Relaxed crystal structures

Pd6Al2B (P-62m), relaxed in r2SCAN:
{"group": "P-62m", "cell": {"a": 6.937, "c": 2.919}, "sites": [["Pd", "3f", 0.4037, 0, 0], ["Pd", "3g", 0.7638, 0, 0.5], ["B", "1a", 0, 0, 0], ["Al", "2d", "1/3", "2/3", 0.5]]}

Pd6Al2Ge (P-62m), relaxed in r2SCAN:
{"group": "P-62m", "cell": {"a": 7.007, "c": 3.101}, "sites": [["Pd", "3f", 0.3878, 0, 0], ["Pd", "3g", 0.7231, 0, 0.5], ["Ge", "1a", 0, 0, 0], ["Al", "2d", "1/3", "2/3", 0.5]]}

Pt6Al2Si (P-62m), relaxed in r2SCAN:
{"group": "P-62m", "cell": {"a": 6.615, "c": 3.518}, "sites": [["Pt", "3f", 0.3927, 0, 0], ["Pt", "3g", 0.7391, 0, 0.5], ["Si", "1a", 0, 0, 0], ["Al", "2d", "1/3", "2/3", 0.5]]}
